Relaxed structures: Ge0.875Sn0.125/Si0.375Ge0.625 on Si0.5Ge0.5(001)

Each layer is strained to the substrate's lattice, and an alloy is one quasirandom cell.

A superlattice of the two layers (Ge71Si20Sn5), relaxed in r2SCAN:
96
Lattice="7.8362 0 0 0 7.8362 0 0 0 34.5306" pbc="T T T"
Ge 3.943 3.946 0.739
Ge 7.809 3.948 0.726
Ge 3.926 7.801 0.773
Ge 7.831 7.798 0.762
Ge 1.948 3.945 2.127
Ge 5.887 3.944 2.218
Ge 1.951 7.804 2.201
Ge 5.889 7.799 2.225
Ge 1.885 1.989 3.529
Ge 5.96 1.955 3.618
Ge 1.973 5.839 3.654
Ge 5.868 5.869 3.72
Ge 0.051 1.981 5.094
Sn 3.877 1.975 5.121
Ge 0.03 5.85 5.109
Ge 3.894 5.839 5.171
Ge 0.106 7.829 6.498
Ge 0.03 3.924 6.597
Ge 3.791 7.755 6.631
Ge 3.904 3.973 6.731
Sn 5.907 0.051 8.046
Ge 5.924 3.898 8.069
Ge 1.906 7.794 8.136
Ge 1.926 3.949 8.15
Ge 1.881 1.952 9.538
Ge 5.978 2.058 9.616
Ge 1.935 5.874 9.667
Sn 5.873 5.811 9.764
Ge 0.034 1.982 11.124
Sn 3.906 1.978 11.129
Ge 0.106 5.863 11.233
Ge 3.792 5.86 11.257
Ge 0.024 0.011 12.599
Ge 0.053 3.914 12.641
Ge 3.896 7.783 12.717
Ge 3.866 3.971 12.758
Ge 5.914 3.949 14.081
Ge 1.919 7.833 14.127
Ge 5.916 7.808 14.077
Ge 1.919 3.927 14.191
Ge 5.964 1.959 15.477
Ge 1.866 1.941 15.555
Ge 1.934 5.9 15.622
Ge 5.905 5.88 15.574
Sn 3.935 1.949 17.049
Ge 3.938 5.891 17.036
Ge 7.815 1.951 17.057
Ge 7.819 5.89 17.072
Si 7.826 3.926 18.435
Si 3.926 4.016 18.499
Si 3.952 7.742 18.539
Si 7.8 7.833 18.473
Ge 1.944 3.972 19.837
Ge 5.89 3.923 19.856
Ge 1.944 7.788 19.858
Si 5.889 7.833 19.87
Si 5.876 1.938 21.214
Ge 1.96 1.97 21.235
Si 1.959 5.87 21.297
Ge 5.882 5.902 21.294
Ge 3.952 1.962 22.631
Ge 7.803 1.962 22.641
Si 3.894 5.874 22.646
Ge 0.031 5.873 22.706
Ge 3.911 7.814 24.045
Ge 0.008 0.017 24.103
Ge 3.943 3.94 24.066
Ge 7.812 3.901 24.124
Ge 1.977 0.033 25.525
Ge 1.976 3.886 25.524
Si 5.861 3.921 25.498
Ge 5.86 7.832 25.497
Si 1.994 1.957 26.936
Ge 5.843 1.987 26.906
Ge 5.849 5.848 26.909
Ge 1.987 5.88 26.939
Ge 0.025 1.961 28.315
Si 3.897 1.961 28.312
Si 3.93 5.874 28.336
Ge 7.824 5.875 28.341
Si 3.943 0.008 29.658
Si 7.813 0.003 29.712
Si 0.007 3.915 29.707
Si 3.914 3.91 29.652
Si 5.862 0.03 31.041
Ge 1.977 3.943 31.07
Ge 5.863 3.882 31.053
Ge 1.976 7.808 31.054
Si 5.871 1.924 32.443
Ge 5.834 5.909 32.43
Ge 1.966 1.952 32.479
Si 2.001 5.881 32.478
Ge 0.011 5.886 33.806
Ge 3.958 1.944 33.876
Ge 7.797 1.943 33.869
Si 3.91 5.885 33.863
